Triclinic LiCdInTeSe2 from first principles

LiCdInTeSe2 was modelled from LiCdInSe3 (Cm; itself a constructed crystal) by replacing 33.3% of the Se by Te in an ordered pattern.

Method
We optimised the atoms and lattice with plane-wave HSE06. For comparison we relaxed it with r2SCAN and the machine-learned potential MACE-MPA-0.

Computing times, on virtual CPUs of a shared AMD EPYC server
Method | k-points | One run
HSE06 | 2×2×2 | 1.8 min on 1 CPU
r2SCAN | 4×4×5 | 2.9 min on 2 CPUs
r2SCAN+D4 | 4×4×5 | 2.3 min on 4 CPUs
MACE-MPA-0 | n/a | under 1 s on 1 CPU
One run is the wall time to compute the 12-atom cell from scratch, at fixed geometry with those k-points, plus any analysis of its bands, orbitals and charges, which differs between methods. Semilocal runs correct the energies, forces and stresses of HSE06 for a coarse k-mesh, and a single run's time leaves them out.

Spin-orbit coupling is left out of the properties listed below, though the crystal holds Te. The HSE06 k-mesh is coarse, which can put its gap about 0.05 eV off.

Structure
data_LiCdInTeSe2
_symmetry_space_group_name_H-M 'P1'
_symmetry_Int_Tables_number 1
_cell_length_a 7.533
_cell_length_b 7.535
_cell_length_c 7.551
_cell_angle_alpha 99.68
_cell_angle_beta 99.59
_cell_angle_gamma 119.78
loop_
_atom_site_label
_atom_site_fract_x
_atom_site_fract_y
_atom_site_fract_z
Li1 0.0246 0.9934 0.9912
Li2 0.4936 0.5222 0.4942
Te1 0.713 0.0277 0.1265
Se1 0.1997 0.5259 0.639
Se2 0.3544 0.3658 0.1413
Se3 0.8605 0.859 0.6391
Se4 0.0376 0.7072 0.1299
Te2 0.53 0.2142 0.6241
Cd1 0.1408 0.8124 0.5053
Cd2 0.6528 0.3453 0.0193
In1 0.3093 0.6385 0.0124
In2 0.8342 0.1475 0.523

Properties
Property | Method and value
Band gap (eV) | HSE06 gives 2.01, r2SCAN gives 1.59
Formation energy (eV/atom) | HSE06 gives −0.847, r2SCAN gives −0.864, MACE-MPA-0 gives −0.731
Volume per atom (Å³) | HSE06 gives 29.23, r2SCAN gives 29.20, MACE-MPA-0 gives 29.97
Bulk modulus (GPa) | HSE06 gives 33, r2SCAN gives 34, MACE-MPA-0 gives 29

In HSE06 the gap is direct in this ordered cell.

Stability
At 0 K, PBEsol in a DFT program finds no imaginary vibration at the zone centre.